Relaxed structures: Fm-3m TaC(100) on Pm-3n V3Ge(100)

9 cells of TaC(100) on 4 of V3Ge(100), with [01-1] along [010]; the film is strained by +0.1% and +0.1% in the plane and +0.2% along its normal. The learned potential PET-MAD placed the film on the substrate, for up to three pairs of terminations. DFT then relaxed up to 6 Å on each side of the interface, with the rest of the substrate held and the rest of the film rigid, and the same atoms of each slab alone.

The interface (54 C, 20 Ge, 54 Ta and 60 V atoms), relaxed in r2SCAN+rVV10:
188
Lattice="9.4596 0 0 0 9.4596 0 0 0 38.4" pbc="T T F"
Ge 2.359 2.366 7.442
Ge 7.089 2.366 7.442
Ge 2.359 7.096 7.442
Ge 7.089 7.096 7.442
V 3.694 -0.001 7.51
V 8.423 -0.001 7.51
V 1.033 4.729 7.51
V 3.694 4.729 7.51
V 5.763 4.729 7.51
V 8.423 4.729 7.51
V 1.033 9.459 7.51
V 5.763 9.459 7.51
V 4.727 2.366 8.479
V 9.457 2.366 8.479
V 4.727 7.096 8.479
V 9.457 7.096 8.479
Ge 4.727 0 9.842
Ge 9.457 0 9.842
V 2.361 1.178 9.774
V 7.09 1.178 9.774
V 2.363 3.553 9.774
V 7.093 3.553 9.774
Ge 4.727 4.73 9.842
Ge 9.457 4.73 9.842
V 2.361 5.908 9.774
V 7.09 5.908 9.774
V 2.363 8.282 9.774
V 7.093 8.282 9.774
V 0 2.365 10.928
V 4.73 2.365 10.928
V 0 7.095 10.928
V 4.73 7.095 10.928
V 1.182 0 12.126
V 3.547 0 12.126
V 5.912 0 12.126
V 8.277 0 12.126
Ge 2.365 2.365 12.126
Ge 7.095 2.365 12.126
V 1.182 4.73 12.126
V 3.547 4.73 12.126
V 5.912 4.73 12.126
V 8.277 4.73 12.126
Ge 2.365 7.095 12.126
Ge 7.095 7.095 12.126
V 4.731 2.324 13.344
V 9.452 2.324 13.344
V 4.731 7.136 13.344
V 9.452 7.136 13.344
Ge 0.011 4.73 14.388
Ge 4.721 4.73 14.389
V 2.365 1.173 14.524
V 7.093 1.195 14.466
V 2.366 3.522 14.464
V 7.095 3.518 14.47
V 2.366 5.938 14.465
V 7.095 5.942 14.47
V 2.365 8.287 14.524
V 7.093 8.265 14.466
Ge 0.005 0 14.59
Ge 4.723 0 14.586
V 4.739 2.363 15.711
V 9.456 2.364 15.708
V 4.739 7.097 15.711
V 9.456 7.097 15.708
V 5.941 4.73 16.645
V 8.241 4.73 16.641
V 1.17 4.73 16.661
V 3.564 4.73 16.662
Ge 7.098 2.196 16.834
Ge 2.366 2.426 16.844
Ge 2.366 7.035 16.844
Ge 7.098 7.265 16.834
V 1.241 0 17.069
V 3.491 0.001 17.085
V 5.763 0.001 17.722
V 8.434 0.001 17.712
V 4.962 2.931 18.008
V 9.236 2.94 18.003
V 4.962 6.53 18.008
V 9.236 6.521 18.003
C 2.373 0.001 19.305
C 5.548 0.001 19.735
C 8.66 0.001 19.729
C 2.375 3.141 19.805
Ta 7.103 4.731 19.767
C 2.375 6.321 19.805
Ta 0.89 1.513 19.943
Ta 3.856 1.511 19.948
Ta 7.105 1.608 19.858
C 5.503 3.155 19.862
C 8.704 3.156 19.861
C 5.503 6.307 19.862
C 8.704 6.306 19.861
Ta 0.89 7.948 19.943
Ta 3.856 7.95 19.948
Ta 7.105 7.853 19.857
Ta 0.884 4.731 19.965
Ta 3.868 4.731 19.967
Ta 5.53 0.001 21.991
Ta 8.68 0.001 21.991
C 7.105 1.568 22.03
Ta 8.661 3.165 22.049
C 7.105 4.731 22.009
Ta 8.661 6.296 22.049
C 7.105 7.894 22.03
Ta 2.374 0.001 22.085
C 0.781 1.577 22.075
C 3.969 1.577 22.078
Ta 2.376 3.138 22.102
Ta 5.548 3.167 22.052
C 0.802 4.731 22.081
C 3.949 4.731 22.081
Ta 2.376 6.324 22.102
Ta 5.548 6.295 22.052
C 0.781 7.884 22.075
C 3.969 7.884 22.078
C 2.375 0.001 24.265
C 5.526 0.001 24.262
C 8.686 0.001 24.262
Ta 0.783 1.59 24.256
Ta 3.969 1.587 24.258
Ta 7.105 1.56 24.262
C 2.376 3.14 24.297
C 5.536 3.157 24.286
C 8.675 3.156 24.285
Ta 0.817 4.731 24.262
Ta 3.934 4.731 24.263
Ta 7.108 4.731 24.281
C 2.376 6.321 24.297
C 5.536 6.304 24.286
C 8.676 6.305 24.285
Ta 0.782 7.871 24.256
Ta 3.969 7.874 24.258
Ta 7.105 7.902 24.262
Ta 2.375 0.001 26.491
Ta 5.529 0.001 26.491
Ta 8.682 0.001 26.491
C 0.799 1.577 26.491
C 3.952 1.577 26.491
C 7.105 1.577 26.491
Ta 2.375 3.154 26.491
Ta 5.529 3.154 26.491
Ta 8.682 3.154 26.491
C 0.799 4.731 26.491
C 3.952 4.731 26.491
C 7.105 4.731 26.491
Ta 2.375 6.307 26.491
Ta 5.529 6.307 26.491
Ta 8.682 6.307 26.491
C 0.799 7.884 26.491
C 3.952 7.884 26.491
C 7.105 7.884 26.491
C 2.376 0.001 28.741
C 5.529 0.001 28.741
C 8.682 0.001 28.741
Ta 0.799 1.577 28.662
Ta 3.952 1.577 28.662
Ta 7.106 1.577 28.662
C 2.376 3.154 28.741
C 5.529 3.154 28.741
C 8.682 3.154 28.741
Ta 0.799 4.73 28.662
Ta 3.952 4.73 28.662
Ta 7.106 4.73 28.662
C 2.376 6.308 28.741
C 5.529 6.308 28.741
C 8.682 6.308 28.741
Ta 0.799 7.884 28.662
Ta 3.952 7.884 28.662
Ta 7.106 7.884 28.662
Ta 2.38 0.005 30.798
Ta 5.533 0.005 30.798
Ta 8.686 0.005 30.798
Ta 2.38 3.158 30.798
Ta 5.533 3.158 30.798
Ta 8.686 3.158 30.798
Ta 2.38 6.311 30.798
Ta 5.533 6.311 30.798
Ta 8.686 6.311 30.798
C 0.802 1.58 31.02
C 3.956 1.58 31.02
C 7.109 1.58 31.02
C 0.802 4.733 31.02
C 3.956 4.733 31.02
C 7.109 4.733 31.02
C 0.802 7.886 31.02
C 3.956 7.886 31.02
C 7.109 7.886 31.02

The strained slab of Fm-3m TaC(100) alone (54 C and 54 Ta atoms), relaxed in r2SCAN+rVV10:
108
Lattice="9.4596 0 0 0 9.4596 0 0 0 25.6" pbc="T T F"
C 1.822 3.143 7.178
C 4.976 3.143 7.178
C 8.129 3.143 7.178
C 1.823 6.297 7.178
C 4.975 6.296 7.178
C 8.129 6.297 7.178
C 1.822 9.449 7.178
C 4.976 9.45 7.178
C 8.129 9.45 7.178
Ta 0.246 1.567 7.386
Ta 3.399 1.567 7.386
Ta 6.552 1.567 7.386
Ta 0.246 4.72 7.386
Ta 3.399 4.72 7.386
Ta 6.552 4.72 7.386
Ta 0.246 7.873 7.386
Ta 3.399 7.873 7.386
Ta 6.552 7.873 7.385
C 0.245 1.567 9.446
C 3.401 1.567 9.446
C 6.553 1.567 9.446
C 0.247 4.721 9.446
C 3.4 4.72 9.446
C 6.552 4.72 9.446
C 0.247 7.873 9.446
C 3.399 7.873 9.446
C 6.553 7.874 9.445
Ta 1.823 3.142 9.529
Ta 4.976 3.144 9.529
Ta 8.131 3.145 9.529
Ta 1.823 6.296 9.529
Ta 4.978 6.298 9.53
Ta 8.128 6.296 9.529
Ta 4.976 9.449 9.529
Ta 8.13 9.449 9.529
Ta 1.823 9.453 9.529
Ta 0.245 1.564 11.652
Ta 3.403 1.565 11.652
Ta 6.553 1.563 11.653
C 1.823 3.139 11.718
C 4.979 3.143 11.717
C 8.128 3.141 11.717
Ta 0.247 4.715 11.652
Ta 3.399 4.715 11.652
Ta 6.555 4.722 11.652
C 1.823 6.294 11.717
C 4.973 6.294 11.718
C 8.134 6.295 11.718
Ta 0.248 7.873 11.653
Ta 3.399 7.872 11.652
Ta 6.553 7.867 11.651
C 1.824 9.45 11.717
C 4.978 9.446 11.718
C 8.128 9.446 11.717
C 0.246 1.566 13.91
C 3.399 1.566 13.91
C 6.552 1.566 13.91
Ta 1.822 3.143 13.91
Ta 4.975 3.143 13.91
Ta 8.129 3.143 13.91
C 0.246 4.719 13.91
C 3.399 4.719 13.91
C 6.552 4.719 13.91
Ta 1.822 6.296 13.91
Ta 4.975 6.296 13.91
Ta 8.129 6.296 13.91
C 0.246 7.873 13.91
C 3.399 7.873 13.91
C 6.552 7.873 13.91
Ta 1.822 9.449 13.91
Ta 4.975 9.449 13.91
Ta 8.129 9.449 13.91
Ta 0.246 1.566 16.081
Ta 3.399 1.566 16.081
Ta 6.552 1.566 16.081
Ta 0.246 4.719 16.081
Ta 3.399 4.719 16.081
Ta 6.552 4.719 16.081
Ta 0.246 7.872 16.081
Ta 3.399 7.872 16.081
Ta 6.552 7.872 16.081
C 1.823 3.143 16.159
C 4.976 3.143 16.159
C 8.129 3.143 16.159
C 1.823 6.296 16.159
C 4.976 6.296 16.159
C 8.129 6.296 16.159
C 1.823 9.45 16.159
C 4.976 9.45 16.159
C 8.129 9.45 16.159
Ta 1.826 3.147 18.217
Ta 4.979 3.147 18.217
Ta 8.133 3.147 18.217
Ta 1.826 6.3 18.217
Ta 4.979 6.3 18.217
Ta 8.133 6.3 18.217
Ta 1.826 9.453 18.217
Ta 4.979 9.453 18.217
Ta 8.133 9.453 18.217
C 0.249 1.569 18.439
C 3.402 1.569 18.439
C 6.556 1.569 18.439
C 0.249 4.722 18.439
C 3.402 4.722 18.439
C 6.556 4.722 18.439
C 0.249 7.875 18.439
C 3.402 7.875 18.439
C 6.556 7.875 18.439

The interface (54 C, 20 Ge, 54 Ta and 60 V atoms), relaxed in r2SCAN+rVV10:
188
Lattice="9.4596 0 0 0 9.4596 0 0 0 38.4" pbc="T T F"
V 4.724 2.364 7.299
V 9.454 2.364 7.299
V 4.724 7.093 7.299
V 9.454 7.093 7.299
Ge 4.727 -0.001 8.241
Ge 9.457 -0.001 8.241
Ge 4.727 4.729 8.241
Ge 9.457 4.729 8.241
V 2.363 3.496 8.446
V 7.093 3.496 8.446
V 2.363 8.226 8.446
V 7.093 8.226 8.446
V 2.363 1.23 8.458
V 7.093 1.23 8.458
V 2.363 5.96 8.458
V 7.093 5.96 8.458
V 0.002 2.365 9.424
V 4.731 2.365 9.424
V 0.002 7.095 9.424
V 4.731 7.095 9.424
V 1.189 0.002 10.702
V 3.545 0.002 10.703
V 5.918 0.002 10.702
V 8.275 0.002 10.703
V 1.189 4.731 10.702
V 3.545 4.732 10.703
V 5.918 4.731 10.702
V 8.275 4.732 10.703
Ge 2.367 2.367 10.777
Ge 7.097 2.367 10.777
Ge 2.367 7.097 10.777
Ge 7.097 7.097 10.777
V 0.003 2.365 11.901
V 4.733 2.365 11.901
V 0.003 7.095 11.901
V 4.733 7.095 11.901
Ge 0.003 0.001 13.012
Ge 0.003 4.731 13.027
Ge 4.732 0.001 13.08
V 2.381 1.172 13.097
V 7.084 1.171 13.097
V 2.383 3.559 13.078
V 7.082 3.559 13.078
Ge 4.732 4.731 13.09
V 2.383 5.903 13.078
V 7.082 5.903 13.078
V 2.381 8.29 13.096
V 7.084 8.29 13.096
V 0.002 2.361 14.241
V 0.002 7.101 14.241
V 4.732 2.349 14.319
V 4.732 7.113 14.319
V 1.205 0.001 15.31
V 8.26 0.001 15.31
V 1.22 4.731 15.322
V 8.244 4.731 15.321
V 3.568 0.002 15.463
V 5.897 0.002 15.463
Ge 2.392 2.347 15.45
Ge 7.073 2.347 15.45
V 3.577 4.731 15.458
V 5.888 4.731 15.459
Ge 2.392 7.115 15.45
Ge 7.073 7.115 15.45
V 0.002 2.381 16.663
V 0.003 7.081 16.662
V 4.732 2.414 16.904
V 4.732 7.047 16.903
Ge 0.002 0.001 17.422
Ge 0.002 4.731 17.463
Ge 4.732 0.001 17.706
V 2.217 3.6 17.707
V 7.247 3.6 17.707
V 2.217 5.862 17.707
V 7.247 5.862 17.707
Ge 4.732 4.731 17.835
V 2.129 1.279 17.933
V 7.335 1.279 17.933
V 2.129 8.183 17.932
V 7.335 8.183 17.932
C 1.665 4.731 19.662
C 7.798 4.731 19.663
C 1.625 1.556 19.909
C 7.838 1.556 19.909
Ta 0.002 3.119 19.909
Ta 0.002 6.342 19.909
C 1.625 7.905 19.909
C 7.838 7.905 19.909
Ta 0.002 0.001 20.032
C 4.732 1.598 20.062
Ta 3.248 3.12 20.125
Ta 6.216 3.119 20.125
C 4.732 4.731 20.113
Ta 3.248 6.341 20.125
Ta 6.216 6.341 20.125
C 4.732 7.862 20.063
Ta 3.25 0.001 20.202
Ta 6.214 0.001 20.202
C 0.002 3.139 22.114
Ta 1.533 4.731 22.144
Ta 7.93 4.731 22.144
C 0.002 6.321 22.114
C 0.002 0.001 22.194
Ta 1.571 1.619 22.179
Ta 7.893 1.619 22.179
Ta 1.57 7.842 22.179
Ta 7.894 7.842 22.178
C 3.111 0.001 22.29
C 6.353 0.001 22.29
Ta 4.732 1.557 22.323
C 3.15 3.164 22.251
C 6.313 3.164 22.251
Ta 4.732 4.73 22.311
C 3.15 6.297 22.251
C 6.313 6.297 22.251
Ta 4.732 7.904 22.323
Ta 0.002 0 24.418
Ta 3.171 0.001 24.433
Ta 6.292 0.001 24.433
C 1.564 1.576 24.438
C 7.9 1.576 24.438
Ta 3.135 3.136 24.434
Ta 6.328 3.137 24.434
Ta 0.002 3.18 24.386
C 1.585 4.73 24.41
C 7.878 4.73 24.41
Ta 0.002 6.28 24.386
Ta 3.134 6.324 24.434
Ta 6.329 6.323 24.434
C 1.564 7.885 24.438
C 7.9 7.884 24.438
C 4.732 1.595 24.492
C 4.731 4.73 24.481
C 4.732 7.865 24.492
C 0.002 0.001 26.659
C 3.156 0.001 26.659
C 6.309 0.001 26.659
Ta 1.579 1.578 26.659
Ta 4.732 1.578 26.659
Ta 7.886 1.578 26.659
C 0.002 3.155 26.659
C 3.156 3.155 26.659
C 6.309 3.155 26.659
Ta 1.579 4.731 26.659
Ta 4.732 4.731 26.659
Ta 7.886 4.731 26.659
C 0.002 6.308 26.659
C 3.156 6.308 26.659
C 6.309 6.308 26.659
Ta 1.579 7.884 26.659
Ta 4.732 7.884 26.659
Ta 7.886 7.884 26.659
Ta 0.003 0.001 28.831
Ta 3.156 0.001 28.831
Ta 6.309 0.001 28.831
Ta 0.003 3.154 28.831
Ta 3.156 3.154 28.831
Ta 6.309 3.154 28.831
Ta 0.003 6.308 28.831
Ta 3.156 6.308 28.831
Ta 6.309 6.308 28.831
C 1.58 1.578 28.909
C 4.733 1.578 28.909
C 7.886 1.578 28.909
C 1.58 4.731 28.909
C 4.733 4.731 28.909
C 7.886 4.731 28.909
C 1.58 7.885 28.909
C 4.733 7.885 28.909
C 7.886 7.885 28.909
Ta 1.583 1.582 30.966
Ta 4.736 1.582 30.966
Ta 7.89 1.582 30.966
Ta 1.583 4.735 30.966
Ta 4.736 4.735 30.966
Ta 7.89 4.735 30.966
Ta 1.583 7.888 30.966
Ta 4.736 7.888 30.966
Ta 7.89 7.888 30.966
C 0.006 0.004 31.188
C 3.159 0.004 31.188
C 6.313 0.004 31.188
C 0.006 3.157 31.188
C 3.159 3.157 31.188
C 6.313 3.157 31.188
C 0.006 6.31 31.188
C 3.159 6.31 31.188
C 6.313 6.31 31.188
